Relaxed structures from a DFT study of these cases:
- an N dangling bond (backed by two Si) with added H near the interface of SiO2 on Si3N4
- an N dangling bond (backed by two Si) near the interface of SiO2 on Si3N4

They can include metastable forms and reference structures, such as a clean host or a free molecule. Learned potentials proposed many of the starting structures, and made any amorphous part.

A periodic cell (H10N81O75Si97, charge +1), relaxed in r2SCAN:
263
Lattice="11.3 0 0 0 11.3 0 0.0291 0.0511 25.4063" pbc="T T T"
O 6.292 10.147 0.133
Si 6.865 8.628 0.23
N 1.791 6.476 0.305
Si 3.206 9.738 0.292
O 10.499 10.596 0.314
O 8.982 5.905 0.367
N 10.711 7.874 0.415
Si 9.619 2.251 0.668
O 4.98 5.932 0.783
N 4.176 8.368 0.8
O 11.07 2.947 0.928
N 1.665 9.276 0.859
Si 1.145 2.019 1.041
Si 6.111 4.808 1.069
N 3.765 11.15 1.087
N 8.282 3.091 1.266
Si 3.476 3.829 1.297
Si 5.499 10.913 1.277
Si 10.001 6.627 1.391
N 6.256 1.038 1.62
O 2.547 2.545 1.662
N 5.081 3.514 1.716
N 9.258 0.872 1.829
N 6.621 7.969 1.822
Si 1.529 6.136 1.921
Si 10.616 11.127 1.873
N 11.205 5.519 1.967
Si 7.766 1.593 2.066
N 0.671 0.887 2.21
N 2.718 4.972 2.309
N 7.094 5.286 2.426
Si 5.019 8.414 2.356
Si 1.299 9.196 2.553
Si 5.513 2.161 2.722
Si 8.02 3.893 2.769
N 5.193 10.049 2.798
Si 7.385 6.929 2.94
N 9.142 7.099 2.903
H 10.264 9.053 2.928
N 10.977 9.772 2.851
Si 3.748 11.014 2.878
N 1.487 7.544 3.04
N 7.075 2.55 3.413
Si 10.976 4.622 3.404
H 3.649 6.847 3.441
N 2.369 10.183 3.513
N 4.301 1.256 3.631
N 0.874 3.436 3.717
N 9.481 3.866 3.688
N 4.398 7.48 3.679
Si 0.703 1.706 3.811
Si 2.384 4.239 3.811
H 9.693 1.764 3.985
N 10.461 1.304 4.443
Si 9.658 6.723 4.539
N 11.168 6.009 4.609
N 6.822 7.354 4.59
N 2.419 5.656 4.719
Si 1.351 6.913 4.667
N 1.944 1.15 4.906
N 3.448 3.513 4.946
Si 3.522 1.853 5.093
Si 5.231 7.202 5.15
Si 1.871 10.724 5.09
N 8.483 5.538 5.189
H 7.414 2.447 5.275
Si 9.069 3.981 5.401
N 0.309 10.42 5.686
Si 10.276 0.341 5.777
N 9.25 7.798 5.843
Si 3.331 4.953 5.917
Si 7.784 6.835 5.934
N 8.094 2.714 6
N 4.87 5.657 6.017
H 11.039 4.822 6.112
N 1.84 7.684 6.176
N 3.045 10.15 6.251
N 8.907 10.721 6.267
N 10.373 4.133 6.457
H 5.546 10.68 6.457
N 5.018 8.258 6.571
N 4.167 1.543 6.69
Si 3.314 8.529 6.795
Si 9.243 9.113 6.867
Si 4.26 11.138 6.98
N 10.735 0.896 7.312
N 2.287 5.106 7.34
Si 5.783 5.297 7.443
N 6.989 6.585 7.413
Si 0.333 10.659 7.385
Si 7.505 2.578 7.599
Si 1.831 6.719 7.634
N 6.071 3.578 7.679
N 7.665 9.215 7.745
Si 7.982 10.958 7.745
N 6.815 0.945 7.936
Si 6.305 8.166 7.854
N 10.715 9.292 7.947
Si 4.697 2.546 8.103
Si 10.377 3.949 8.104
N 1.606 0.203 8.179
N 3.071 7.658 8.342
Si 0.517 1.504 8.443
N 0.593 3.187 8.402
N 9.017 2.935 8.574
Si 2.002 4.062 8.664
N 4.205 10.846 8.71
N 4.867 5.557 8.848
N 0.475 6.799 8.842
N 3.282 3.066 8.912
N 10.524 5.535 9.071
Si 5.671 0.377 9.243
N 8.89 11.277 9.17
Si 0.159 8.609 9.289
Si 4.269 7.023 9.455
N 5.571 8.174 9.456
Si 2.581 10.945 9.45
Si 9.418 1.581 9.623
H 5.272 5.018 9.607
N 5.114 1.857 9.735
N 1.635 9.496 9.856
N 11.089 1.29 10.006
N 1.792 4.841 10.213
Si 0.361 5.715 10.336
N 6.494 10.649 10.28
Si 3.583 2.268 10.451
N 2.417 0.959 10.695
Si 8.068 11.225 10.666
Si 5.866 9.152 10.846
N 10.882 8.561 10.886
N 8.438 1.626 11.011
N 3.898 6.497 11.063
H 8.768 6.903 11.126
Si 0.645 0.843 11.401
Si 3.013 5.008 11.414
Si 1.145 9.159 11.472
N 3.702 3.445 11.748
Si 9.942 7.445 11.809
N 11.185 6.167 11.912
O 7.047 8.744 11.92
N 4.464 9.192 11.917
N 8.717 10.763 12.211
Si 3.783 7.65 12.34
N 0.929 10.629 12.275
N 2.027 7.971 12.392
Si 9.095 1.174 12.512
N 10.799 1.588 12.617
O 2.281 5.39 12.825
O 5.598 4.753 12.946
Si 1.191 6.575 13
Si 7.447 9.945 12.995
N 6.1 11.077 13.034
Si 4.557 3.527 13.302
N 9.634 8.128 13.339
Si 4.618 10.263 13.329
H 10.225 8.932 13.528
O 3.254 11.129 13.519
O 5.455 2.25 13.635
O 8.077 1.616 13.716
N 4.659 7.068 13.772
Si 1.699 10.723 13.806
Si 6.015 5.971 13.932
O 7.462 6.76 13.897
Si 6.538 1.138 13.989
Si 0.137 1.881 14.157
O 1.244 3.049 14.178
Si 8.42 7.942 14.541
O 0.903 0.531 14.632
O 0.869 6.85 14.563
N 7.586 9.448 14.643
O 3.628 3.735 14.654
O 1.544 9.389 14.671
N 4.859 9.56 14.907
O 10.294 2.219 15.222
O 6.204 5.164 15.334
Si 4.532 7.933 15.269
Si 2.265 3.271 15.438
O 6.412 0.522 15.495
Si 1.551 8.009 15.501
Si 6.305 10.185 15.652
O 3.073 7.631 15.877
O 9.121 7.767 15.98
O 2.434 1.846 16.245
O 5.668 7.413 16.329
O 1.526 4.342 16.459
Si 6.344 5.972 16.728
Si 10.252 2 16.821
O 10.509 5.779 16.823
O 0.81 8.234 16.901
O 8.752 1.558 17.146
Si 9.316 6.781 17.25
O 0.088 0.953 17.269
O 7.838 6.09 17.345
O 6.172 9.944 17.256
Si 1.694 0.884 17.383
Si 0.219 4.661 17.419
O 1.974 10.562 17.483
O 10.594 3.358 17.592
O 5.465 5.147 17.759
Si 1.215 9.253 18.117
O 4.677 2.796 18.354
Si 7.972 1.793 18.535
O 7.272 3.256 18.572
Si 5.837 10.768 18.624
O 4.38 0.161 18.745
O 6.837 0.702 18.698
O 2.261 1.569 18.739
Si 5.795 3.91 18.733
O 9.686 7.501 18.666
O 11.089 9.713 18.737
O 0.613 5.129 18.9
Si 3.832 1.644 19.125
O 2.091 8.396 19.202
Si 9.981 8.845 19.548
O 9.054 1.502 19.691
O 8.558 9.57 19.767
O 6.03 9.841 19.943
O 5.731 4.602 20.185
O 3.837 6.554 20.208
Si 0.746 4.977 20.505
Si 2.511 7.467 20.486
O 3.942 2.114 20.665
O 1.844 3.807 20.715
Si 7.373 9.844 20.857
O 1.322 6.441 20.953
Si 4.836 5.603 21.086
O 10.612 8.746 21.052
Si 8.968 0.998 21.227
O 10.655 4.549 21.285
Si 3.138 3.237 21.504
O 7.669 11.33 21.486
O 10.243 0.074 21.589
O 2.896 8.464 21.715
O 8.947 2.416 22.017
O 3.986 4.54 21.978
O 5.797 6.529 21.974
O 7.277 8.713 22.014
Si 10.842 9.972 22.122
Si 10.035 3.55 22.447
O 1.121 10.281 22.352
O 2.655 2.44 22.801
Si 6.813 7.401 22.867
Si 2.189 9.221 22.945
O 11.27 2.664 22.981
O 8.096 6.488 23.273
O 10.123 9.479 23.483
Si 1.395 2.92 23.656
O 9.33 4.321 23.698
O 1.44 4.605 23.724
O 1.265 8.162 23.767
O 3.673 6.546 23.977
O 3.219 9.838 24.051
Si 8.324 5.36 24.427
N 6.108 7.785 24.385
Si 2.534 5.499 24.54
H 9.529 1.798 24.71
O 1.49 1.868 24.892
O 6.906 4.771 25.009
Si 4.693 7.17 25.113
Si 9.953 9.279 25.069
O 3.353 4.237 25.157
Si 1.066 7.997 25.355
O 8.437 8.894 25.352

A periodic cell (H10N81O75Si97, charge +1, net moment 2 μB), relaxed in r2SCAN:
263
Lattice="11.3 0 0 0 11.3 0 0.0291 0.0511 25.4063" pbc="T T T"
O 6.306 10.136 0.138
Si 6.875 8.617 0.236
N 1.805 6.472 0.327
Si 3.212 9.728 0.298
O 10.508 10.583 0.306
O 8.991 5.892 0.379
N 10.721 7.863 0.423
Si 9.64 2.237 0.659
O 4.988 5.932 0.797
N 4.19 8.364 0.814
O 11.078 2.949 0.937
N 1.673 9.267 0.867
Si 1.15 2.017 1.049
Si 6.109 4.8 1.067
N 3.772 11.142 1.089
N 8.296 3.071 1.242
Si 3.477 3.824 1.313
Si 5.502 10.902 1.274
Si 10.02 6.611 1.394
N 6.254 1.033 1.603
O 2.55 2.539 1.675
N 5.086 3.51 1.721
N 9.268 0.859 1.835
N 6.64 7.964 1.838
Si 1.547 6.138 1.946
Si 10.63 11.112 1.861
Si 7.767 1.576 2.041
N 11.221 5.516 1.986
N 0.665 0.888 2.219
N 2.728 4.964 2.33
N 7.111 5.266 2.418
Si 5.034 8.409 2.37
Si 1.312 9.191 2.563
Si 5.517 2.152 2.717
Si 8.035 3.869 2.738
N 5.207 10.047 2.802
Si 7.406 6.903 2.928
N 9.157 7.072 2.923
H 10.273 9.046 2.92
N 10.984 9.766 2.85
Si 3.759 11.015 2.883
N 1.498 7.543 3.062
N 7.09 2.537 3.389
Si 10.99 4.63 3.428
H 3.694 6.824 3.462
N 2.382 10.183 3.508
N 4.308 1.262 3.634
N 0.877 3.439 3.743
N 9.477 3.884 3.688
N 4.442 7.463 3.696
H 9.689 1.522 3.845
Si 0.702 1.706 3.827
Si 2.393 4.245 3.842
N 10.455 1.327 4.471
N 11.19 6.004 4.639
Si 9.7 6.746 4.556
N 6.874 7.229 4.606
N 2.442 5.67 4.729
Si 1.378 6.927 4.706
N 1.947 1.146 4.906
N 3.435 3.518 4.989
Si 3.523 1.856 5.106
Si 1.892 10.715 5.091
H 7.388 2.393 5.227
Si 5.258 7.156 5.175
N 8.558 5.517 5.291
Si 9.053 3.887 5.384
N 0.329 10.394 5.671
Si 10.284 0.301 5.771
N 9.275 7.79 5.867
N 8.049 2.662 5.967
Si 3.311 4.971 5.965
N 4.873 5.643 6.049
Si 7.823 6.837 5.999
H 10.958 4.872 6.22
N 1.869 7.709 6.194
N 3.084 10.151 6.229
N 8.914 10.687 6.271
H 5.561 10.672 6.445
N 10.253 4.211 6.548
N 5.087 8.264 6.539
N 4.177 1.537 6.687
Si 3.37 8.53 6.779
Si 9.296 9.104 6.916
Si 4.283 11.137 6.98
N 10.745 0.86 7.292
N 2.266 5.167 7.366
N 7.004 6.557 7.442
Si 0.367 10.642 7.373
Si 5.792 5.268 7.473
Si 7.464 2.501 7.578
N 6.063 3.546 7.666
Si 1.84 6.802 7.718
N 7.7 9.173 7.76
Si 7.984 10.915 7.76
N 6.801 0.886 7.934
Si 6.332 8.147 7.881
N 10.755 9.301 7.957
Si 4.663 2.552 8.098
N 1.63 0.211 8.155
Si 10.254 3.86 8.218
N 0.559 3.17 8.259
N 3.176 7.693 8.31
Si 0.521 1.493 8.407
N 8.95 2.767 8.515
Si 1.946 4.078 8.642
N 4.213 10.848 8.706
N 3.243 3.084 8.883
N 4.891 5.542 8.877
N 0.607 6.976 8.936
N 8.889 11.204 9.19
Si 5.659 0.379 9.254
N 10.201 5.135 9.35
Si 0.229 8.634 9.315
Si 4.29 7.023 9.46
N 5.607 8.159 9.477
Si 2.592 10.972 9.451
Si 9.404 1.505 9.613
H 5.273 5 9.646
N 5.086 1.869 9.717
N 1.684 9.551 9.878
N 11.093 1.309 9.976
N 1.683 4.823 10.177
Si 0.239 5.766 10.199
N 6.476 10.652 10.296
Si 3.557 2.304 10.434
N 2.408 0.997 10.68
Si 8.058 11.195 10.687
N 10.885 8.685 10.895
Si 5.859 9.153 10.864
N 8.43 1.6 10.995
N 3.833 6.508 11.041
H 8.758 7.056 11.047
Si 0.642 0.876 11.394
Si 2.911 5.026 11.369
Si 1.155 9.216 11.484
N 3.66 3.485 11.719
N 11.149 6.249 11.827
Si 9.937 7.536 11.768
O 7.035 8.756 11.941
N 4.449 9.194 11.915
N 8.702 10.771 12.24
Si 3.747 7.655 12.33
N 0.934 10.686 12.284
N 2.013 8.014 12.406
Si 9.073 1.188 12.512
N 10.777 1.615 12.604
O 2.208 5.414 12.791
O 5.596 4.76 12.925
Si 1.126 6.613 12.944
Si 7.432 9.954 13.017
N 6.08 11.08 13.037
Si 4.528 3.554 13.268
N 9.609 8.166 13.326
Si 4.6 10.265 13.329
H 10.201 8.964 13.537
O 3.247 11.143 13.532
O 5.408 2.258 13.599
O 8.038 1.645 13.698
N 4.644 7.068 13.754
Si 1.686 10.756 13.817
Si 6.004 5.978 13.915
O 7.448 6.771 13.898
Si 6.5 1.157 13.976
Si 0.113 1.907 14.147
O 1.213 3.08 14.177
O 0.811 6.881 14.521
Si 8.411 7.954 14.532
O 0.89 0.57 14.636
O 3.604 3.763 14.626
O 1.502 9.425 14.68
N 7.567 9.457 14.661
N 4.839 9.56 14.906
O 10.263 2.226 15.213
O 6.185 5.171 15.32
Si 4.505 7.93 15.252
Si 2.249 3.295 15.424
O 6.378 0.539 15.486
Si 1.513 8.02 15.466
Si 6.279 10.197 15.649
O 3.035 7.629 15.832
O 9.12 7.777 15.969
O 2.429 1.871 16.237
O 5.626 7.411 16.33
O 1.516 4.358 16.458
Si 6.324 5.978 16.714
Si 10.239 2.004 16.811
O 10.495 5.786 16.824
O 0.8 8.237 16.889
O 8.746 1.549 17.153
Si 9.301 6.791 17.237
O 0.083 0.966 17.26
O 7.819 6.108 17.331
O 6.156 9.957 17.256
Si 1.69 0.897 17.367
Si 0.205 4.668 17.412
O 1.967 10.573 17.472
O 10.579 3.365 17.582
O 5.463 5.141 17.752
Si 1.211 9.258 18.098
O 4.681 2.792 18.358
Si 7.969 1.791 18.541
O 7.276 3.256 18.58
Si 5.83 10.771 18.629
O 6.831 0.704 18.716
O 2.257 1.577 18.729
Si 5.797 3.91 18.73
O 9.671 7.508 18.659
O 11.088 9.717 18.731
O 4.372 0.16 18.759
O 0.598 5.124 18.899
Si 3.826 1.646 19.122
O 2.086 8.402 19.192
Si 9.979 8.849 19.538
O 9.052 1.5 19.7
O 8.56 9.578 19.774
O 6.028 9.838 19.946
O 5.729 4.607 20.182
O 3.837 6.563 20.205
Si 0.737 4.979 20.501
Si 2.505 7.471 20.473
O 3.929 2.117 20.665
O 1.831 3.807 20.725
O 1.319 6.443 20.945
Si 7.371 9.843 20.858
O 10.615 8.745 21.044
Si 4.833 5.607 21.08
Si 8.965 0.993 21.233
O 10.651 4.552 21.293
Si 3.132 3.242 21.503
O 7.666 11.326 21.498
O 10.241 0.07 21.604
O 2.889 8.461 21.713
O 8.949 2.411 22.029
O 3.978 4.548 21.974
O 5.795 6.524 21.981
O 7.277 8.71 22.018
Si 10.84 9.963 22.12
Si 10.036 3.547 22.449
O 1.117 10.272 22.369
O 2.661 2.449 22.809
Si 6.815 7.396 22.867
Si 2.188 9.21 22.948
O 11.273 2.665 22.988
O 8.1 6.484 23.282
O 10.122 9.456 23.48
Si 1.398 2.92 23.662
O 9.334 4.312 23.708
O 1.44 4.604 23.745
O 1.272 8.146 23.777
O 3.678 6.542 23.991
O 3.223 9.821 24.058
Si 8.33 5.355 24.431
N 6.116 7.775 24.394
Si 2.54 5.495 24.555
H 9.565 1.766 24.708
O 1.492 1.866 24.9
O 6.91 4.767 25.013
Si 4.699 7.166 25.121
Si 9.961 9.262 25.065
O 3.36 4.235 25.173
Si 1.077 7.987 25.365
O 8.449 8.88 25.366

A periodic cell (H10N81O75Si97, net moment 1 μB), relaxed in HSE06:
263
Lattice="11.3 0 0 0 11.3 0 0.0291 0.0511 25.4063" pbc="T T T"
O 6.301 10.148 0.143
Si 6.864 8.628 0.245
Si 3.214 9.732 0.31
O 10.493 10.591 0.328
O 9.008 5.901 0.362
N 1.793 6.479 0.35
N 10.716 7.873 0.438
Si 9.629 2.255 0.696
O 4.995 5.924 0.792
N 4.191 8.371 0.815
N 1.675 9.272 0.879
O 11.076 2.954 0.951
Si 1.149 2.033 1.065
Si 6.126 4.801 1.082
N 3.776 11.147 1.092
N 8.293 3.097 1.289
Si 3.479 3.839 1.331
Si 5.506 10.912 1.288
Si 10.007 6.62 1.411
N 6.264 1.04 1.626
O 2.552 2.552 1.682
N 5.088 3.517 1.727
N 9.262 0.877 1.831
N 6.625 7.967 1.831
Si 10.62 11.133 1.885
N 11.206 5.516 2.002
Si 1.525 6.141 1.97
Si 7.772 1.6 2.079
N 0.675 0.889 2.216
N 2.715 4.971 2.341
N 7.109 5.286 2.428
Si 5.031 8.42 2.377
Si 1.303 9.2 2.575
Si 5.517 2.161 2.727
Si 8.031 3.897 2.797
N 5.202 10.059 2.804
N 9.147 7.106 2.901
H 10.271 9.059 2.944
N 10.982 9.777 2.854
Si 3.755 11.024 2.887
Si 7.392 6.925 2.953
N 1.477 7.55 3.077
N 7.075 2.551 3.415
Si 10.978 4.623 3.451
H 3.624 6.887 3.469
N 2.381 10.189 3.513
N 4.305 1.27 3.636
N 0.872 3.428 3.739
N 9.486 3.854 3.727
N 4.403 7.487 3.689
Si 0.705 1.697 3.828
Si 2.377 4.241 3.849
H 9.72 1.857 4.084
N 10.462 1.282 4.446
Si 9.653 6.718 4.539
N 11.162 6.003 4.637
N 6.821 7.367 4.579
N 2.411 5.666 4.734
Si 1.344 6.921 4.72
N 1.956 1.143 4.903
N 3.425 3.524 4.994
Si 3.521 1.862 5.108
N 8.447 5.551 5.134
Si 1.889 10.719 5.099
H 7.401 2.466 5.229
Si 5.239 7.201 5.16
Si 9.034 4.009 5.441
N 0.322 10.409 5.67
Si 10.28 0.309 5.778
N 9.256 7.784 5.843
Si 7.781 6.847 5.924
N 8.061 2.715 5.973
Si 3.303 4.984 5.962
N 4.861 5.663 6.024
N 1.858 7.697 6.207
N 3.069 10.145 6.238
H 10.928 4.914 6.288
N 8.914 10.686 6.27
H 5.55 10.672 6.438
N 5.058 8.275 6.55
N 10.24 4.234 6.587
N 4.173 1.536 6.687
Si 3.352 8.524 6.794
Si 9.281 9.089 6.89
Si 4.273 11.134 6.976
N 10.731 0.847 7.315
N 2.269 5.16 7.372
Si 5.79 5.276 7.437
N 6.993 6.561 7.394
Si 0.349 10.633 7.375
Si 7.477 2.507 7.571
N 6.064 3.549 7.659
Si 1.833 6.789 7.729
N 7.683 9.17 7.733
Si 7.975 10.905 7.744
Si 6.32 8.139 7.848
N 6.798 0.885 7.923
N 10.746 9.284 7.947
N 1.626 0.195 8.142
Si 4.678 2.549 8.092
Si 10.28 3.817 8.201
N 0.586 3.139 8.311
N 3.162 7.688 8.322
Si 0.528 1.477 8.419
N 8.956 2.742 8.517
Si 1.953 4.063 8.643
N 4.21 10.845 8.701
N 3.266 3.09 8.885
N 4.9 5.544 8.852
N 0.589 6.962 8.93
Si 5.661 0.373 9.236
N 8.875 11.172 9.179
Si 0.226 8.616 9.3
N 10.218 5.07 9.39
Si 4.296 7.017 9.44
Si 2.589 10.965 9.435
N 5.611 8.151 9.459
Si 9.41 1.467 9.584
H 5.289 4.998 9.612
N 5.09 1.858 9.71
N 1.681 9.545 9.866
N 11.085 1.249 9.975
N 1.711 4.834 10.174
Si 0.261 5.758 10.191
N 6.468 10.648 10.292
Si 3.561 2.294 10.417
N 2.404 0.99 10.666
Si 8.053 11.181 10.671
Si 5.869 9.139 10.84
N 10.899 8.667 10.891
N 8.438 1.575 10.975
N 3.864 6.493 11.032
H 8.782 7.024 11.04
Si 0.648 0.849 11.374
Si 2.934 5.02 11.356
Si 1.166 9.201 11.465
N 3.666 3.47 11.714
N 11.173 6.237 11.828
Si 9.958 7.514 11.759
O 7.05 8.744 11.917
N 4.473 9.169 11.909
N 8.708 10.757 12.224
Si 3.765 7.636 12.315
N 0.947 10.667 12.274
N 2.036 8.009 12.396
Si 9.082 1.169 12.485
N 10.788 1.588 12.593
O 2.24 5.416 12.783
O 5.596 4.736 12.937
Si 1.153 6.609 12.93
Si 7.443 9.936 12.994
N 6.093 11.059 13.027
Si 4.525 3.529 13.257
N 9.613 8.149 13.315
Si 4.618 10.238 13.31
H 10.193 8.956 13.517
O 3.268 11.115 13.512
O 5.41 2.237 13.592
O 8.042 1.636 13.665
N 4.658 7.053 13.749
Si 1.708 10.74 13.792
Si 6.512 1.142 13.95
Si 6.009 5.961 13.911
O 7.453 6.752 13.891
Si 0.116 1.878 14.133
O 1.175 3.085 14.204
O 0.838 6.881 14.508
Si 8.414 7.938 14.514
O 0.938 0.568 14.615
O 3.593 3.726 14.615
N 7.575 9.44 14.642
O 1.517 9.423 14.674
N 4.856 9.545 14.893
O 10.25 2.141 15.196
Si 4.522 7.918 15.239
O 6.197 5.162 15.319
Si 2.239 3.29 15.422
O 6.4 0.528 15.462
Si 1.534 8.019 15.452
Si 6.293 10.19 15.623
O 3.053 7.628 15.823
O 9.112 7.76 15.958
O 2.417 1.878 16.252
O 5.634 7.399 16.326
O 1.531 4.369 16.456
Si 6.333 5.969 16.708
Si 10.243 1.982 16.796
O 10.504 5.798 16.834
O 0.829 8.239 16.879
O 8.755 1.545 17.168
Si 9.298 6.792 17.234
O 6.161 9.966 17.235
O 0.088 0.963 17.276
O 7.823 6.1 17.331
Si 1.693 0.896 17.378
Si 0.21 4.666 17.396
O 10.58 3.366 17.516
O 1.969 10.575 17.488
O 5.476 5.125 17.744
Si 1.221 9.25 18.098
O 4.689 2.794 18.388
Si 7.978 1.787 18.551
O 7.281 3.248 18.595
Si 5.842 10.769 18.613
O 6.843 0.698 18.709
O 2.271 1.567 18.736
Si 5.808 3.911 18.738
O 9.657 7.512 18.655
O 11.096 9.691 18.734
O 4.389 0.163 18.759
O 0.59 5.082 18.895
Si 3.835 1.64 19.137
O 2.098 8.4 19.192
Si 9.978 8.843 19.544
O 9.052 1.497 19.713
O 8.563 9.575 19.778
O 6.039 9.835 19.928
O 5.747 4.63 20.176
O 3.838 6.567 20.215
Si 0.738 4.965 20.495
Si 2.504 7.47 20.476
O 3.923 2.103 20.68
O 1.842 3.808 20.726
O 1.313 6.436 20.914
Si 7.37 9.84 20.856
Si 4.841 5.613 21.082
O 10.603 8.744 21.052
Si 8.968 0.987 21.245
O 10.654 4.542 21.284
Si 3.135 3.24 21.511
O 7.665 11.322 21.495
O 10.235 0.058 21.612
O 2.868 8.453 21.722
O 8.964 2.403 22.035
O 3.996 4.538 21.958
O 5.791 6.532 21.983
O 7.263 8.71 22.01
Si 10.834 9.954 22.138
O 1.111 10.26 22.37
Si 10.04 3.551 22.454
O 2.659 2.465 22.82
Si 6.807 7.403 22.877
O 11.283 2.689 22.998
Si 2.18 9.205 22.966
O 8.086 6.489 23.282
O 10.126 9.46 23.5
Si 1.403 2.946 23.682
O 9.321 4.331 23.683
O 1.45 4.624 23.752
O 1.268 8.148 23.797
O 3.672 6.548 24.013
O 3.212 9.826 24.065
Si 8.329 5.364 24.435
N 6.108 7.788 24.395
Si 2.535 5.508 24.586
H 9.542 1.824 24.729
O 1.495 1.897 24.913
O 6.92 4.768 25.021
Si 4.702 7.168 25.138
Si 9.954 9.271 25.09
O 3.347 4.242 25.19
Si 1.071 7.995 25.388
O 8.437 8.887 25.358
